Relaxed crystal structures

KGdSe4 (P4/nbm), relaxed in r2SCAN:
{"group": "P4/nbm", "origin": 2, "cell": {"a": 6.297, "c": 8.291}, "sites": [["K", "2a", 0.25, 0.25, 0], ["Gd", "2b", 0.25, 0.25, 0.5], ["Se", "8m", 0.1152, 0.8848, 0.2899]]}
